Relaxed surfaces of KHgNCl2O3 (P63/mmc)

Miller indices refer to the conventional cell with roughly a = 5.6 Å, c = 9.9 Å. A slab's termination, or an adsorbate's site, needn't be the most stable one. Unless it was free, the lattice is the bulk crystal's, which may come from another functional.

A (0001) slab (8 Cl, 4 Hg, 4 K, 4 N and 12 O atoms), relaxed in r2SCAN+rVV10 with the first 6 atoms held:
32
Lattice="5.5854 0 0 0 9.6742 0 0 0 26.8005" pbc="T T F"
Cl 0 3.225 12.915
Cl 2.793 8.062 12.915
K 0 0 13.4
K 2.793 4.837 13.4
Cl 2.793 1.612 13.886
Cl 0 6.449 13.886
Cl 2.793 8.199 8.234
Cl 0 3.116 8.269
K 0 0.029 8.686
Hg 0 3.286 10.582
O 0 7.749 10.617
Hg 2.793 7.979 10.577
O 1.704 0.926 10.667
O 3.881 0.926 10.667
N 2.793 1.562 10.71
O 1.086 5.868 10.747
O 4.5 5.868 10.747
N 0 6.486 10.704
O 2.793 2.801 10.798
O 0 2.036 16.003
N 0 3.276 16.09
O 1.088 3.911 16.134
O 4.497 3.911 16.134
N 2.793 8.025 16.096
O 1.707 8.643 16.054
O 3.878 8.643 16.054
Hg 2.793 1.551 16.219
Hg 0 6.532 16.224
O 2.793 6.762 16.184
K 2.793 4.808 18.114
Cl 2.793 1.721 18.532
Cl 0 6.313 18.567

A (0001) slab (16 Cl, 8 Hg, 8 K, 8 N and 24 O atoms), relaxed in r2SCAN+rVV10 with the first 38 atoms held:
64
Lattice="5.5854 0 0 0 9.6742 0 0 0 38.041" pbc="T T F"
Cl 0 3.225 12.915
Cl 2.793 8.062 12.915
K 0 0 13.4
K 2.793 4.837 13.4
Cl 2.793 1.612 13.886
Cl 0 6.449 13.886
Hg 2.793 1.612 16.21
O 0 1.968 16.21
N 0 3.225 16.21
O 1.088 3.853 16.21
O 4.497 3.853 16.21
Hg 0 6.449 16.21
O 2.793 6.805 16.21
N 2.793 8.062 16.21
O 1.705 8.69 16.21
O 3.881 8.69 16.21
Cl 2.793 1.612 18.535
Cl 0 6.449 18.535
K 0 0 19.021
K 2.793 4.837 19.021
Cl 0 3.225 19.506
Cl 2.793 8.062 19.506
O 1.705 0.984 21.831
O 3.881 0.984 21.831
N 2.793 1.612 21.831
O 2.793 2.869 21.831
Hg 0 3.225 21.831
O 1.088 5.821 21.831
O 4.497 5.821 21.831
N 0 6.449 21.831
O 0 7.706 21.831
Hg 2.793 8.062 21.831
Cl 0 3.225 24.156
Cl 2.793 8.062 24.156
K 0 0 24.641
K 2.793 4.837 24.641
Cl 2.793 1.612 25.126
Cl 0 6.449 25.126
Cl 2.793 8.199 8.234
Cl 0 3.116 8.269
K 0 0.029 8.686
Hg 0 3.286 10.582
O 0 7.749 10.617
Hg 2.793 7.979 10.577
O 1.704 0.926 10.667
O 3.881 0.926 10.667
N 2.793 1.562 10.71
O 1.086 5.868 10.747
O 4.5 5.868 10.747
N 0 6.486 10.704
O 2.793 2.801 10.798
O 0 2.036 27.243
N 0 3.276 27.331
N 2.793 8.025 27.337
O 1.707 8.643 27.294
O 3.878 8.643 27.294
O 1.088 3.911 27.374
O 4.497 3.911 27.374
O 2.793 6.762 27.424
Hg 2.793 1.551 27.459
Hg 0 6.532 27.464
K 2.793 4.808 29.355
Cl 2.793 1.721 29.772
Cl 0 6.313 29.807
